Relaxed crystal structures

KNaBaSrIr6Ge6 (P4mm), relaxed in r2SCAN:
{"group": "P4mm", "cell": {"a": 4.187, "c": 19.217}, "sites": [["K", "1a", 0, 0, 0.4648], ["Na", "1b", 0.5, 0.5, 0.6017], ["Ba", "1b", 0.5, 0.5, 0.161], ["Sr", "1a", 0, 0, 0.8609], ["Ir", "2c", 0.5, 0, 0.0018], ["Ir", "2c", 0.5, 0, 0.3171], ["Ir", "2c", 0.5, 0, 0.7206], ["Ge", "1a", 0, 0, 0.0683], ["Ge", "1a", 0, 0, 0.2522], ["Ge", "1b", 0.5, 0.5, 0.3854], ["Ge", "1a", 0, 0, 0.6509], ["Ge", "1b", 0.5, 0.5, 0.7862], ["Ge", "1b", 0.5, 0.5, 0.936]]}

K2Na2Ba3SrIr12Ge12 (P4mm), relaxed in r2SCAN:
{"group": "P4mm", "cell": {"a": 5.915, "c": 19.646}, "sites": [["K", "1a", 0, 0, 0.4549], ["K", "1b", 0.5, 0.5, 0.4552], ["Na", "2c", 0.5, 0, 0.5899], ["Ba", "2c", 0.5, 0, 0.1563], ["Sr", "1a", 0, 0, 0.8526], ["Ba", "1b", 0.5, 0.5, 0.8528], ["Ir", "4d", 0.2492, 0.2492, 0.0003], ["Ir", "4d", 0.2502, 0.2502, 0.3103], ["Ir", "4d", 0.2492, 0.2492, 0.7059], ["Ge", "1a", 0, 0, 0.0656], ["Ge", "1b", 0.5, 0.5, 0.0648], ["Ge", "1a", 0, 0, 0.2469], ["Ge", "1b", 0.5, 0.5, 0.2466], ["Ge", "2c", 0.5, 0, 0.3772], ["Ge", "1a", 0, 0, 0.6374], ["Ge", "1b", 0.5, 0.5, 0.6382], ["Ge", "2c", 0.5, 0, 0.7701], ["Ge", "2c", 0.5, 0, 0.9359]]}

K3Na3Ba2Sr4Ir18Ge18 (Cmm2), relaxed in r2SCAN:
{"group": "Cmm2", "cell": {"a": 17.792, "b": 5.929, "c": 18.945}, "sites": [["K", "2a", 0, 0, 0.4449], ["K", "4d", 0.3335, 0, 0.4452], ["Na", "2b", 0, 0.5, 0.5856], ["Na", "4d", 0.167, 0, 0.585], ["Ba", "2b", 0, 0.5, 0.1478], ["Sr", "4d", 0.166, 0, 0.1486], ["Ba", "2a", 0, 0, 0.8526], ["Sr", "4d", 0.334, 0, 0.8519], ["Ir", "8f", 0.0852, 0.25, 0.0002], ["Ir", "4c", 0.25, 0.25, 0.0002], ["Ir", "8f", 0.0841, 0.2501, 0.2951], ["Ir", "4c", 0.25, 0.25, 0.2939], ["Ir", "8f", 0.0842, 0.2499, 0.7044], ["Ir", "4c", 0.25, 0.25, 0.7058], ["Ge", "2a", 0, 0, 0.0649], ["Ge", "4d", 0.3317, 0, 0.0686], ["Ge", "2a", 0, 0, 0.2306], ["Ge", "4d", 0.3328, 0, 0.2283], ["Ge", "2b", 0, 0.5, 0.3638], ["Ge", "4d", 0.1675, 0, 0.3643], ["Ge", "2a", 0, 0, 0.6348], ["Ge", "4d", 0.3324, 0, 0.6343], ["Ge", "2b", 0, 0.5, 0.7698], ["Ge", "4d", 0.1673, 0, 0.7722], ["Ge", "2b", 0, 0.5, 0.9355], ["Ge", "4d", 0.1683, 0, 0.9318]]}

KNaBaSrIr6Ge6 (Pmm2), relaxed in r2SCAN:
{"group": "Pmm2", "cell": {"a": 5.925, "b": 5.925, "c": 19.211}, "sites": [["K", "1a", 0, 0, 0.4455], ["K", "1d", 0.5, 0.5, 0.4458], ["Na", "1b", 0, 0.5, 0.583], ["Na", "1c", 0.5, 0, 0.5831], ["Ba", "1b", 0, 0.5, 0.1493], ["Sr", "1c", 0.5, 0, 0.1498], ["Sr", "1a", 0, 0, 0.8494], ["Ba", "1d", 0.5, 0.5, 0.8497], ["Ir", "4i", 0.25, 0.2478, -0.0005], ["Ir", "4i", 0.2509, 0.2494, 0.2977], ["Ir", "4i", 0.249, 0.2493, 0.701], ["Ge", "1a", 0, 0, 0.0663], ["Ge", "1d", 0.5, 0.5, 0.0649], ["Ge", "1a", 0, 0, 0.233], ["Ge", "1d", 0.5, 0.5, 0.2328], ["Ge", "1b", 0, 0.5, 0.3659], ["Ge", "1c", 0.5, 0, 0.3667], ["Ge", "1a", 0, 0, 0.631], ["Ge", "1d", 0.5, 0.5, 0.632], ["Ge", "1b", 0, 0.5, 0.7666], ["Ge", "1c", 0.5, 0, 0.7664], ["Ge", "1b", 0, 0.5, 0.9341], ["Ge", "1c", 0.5, 0, 0.9328]]}
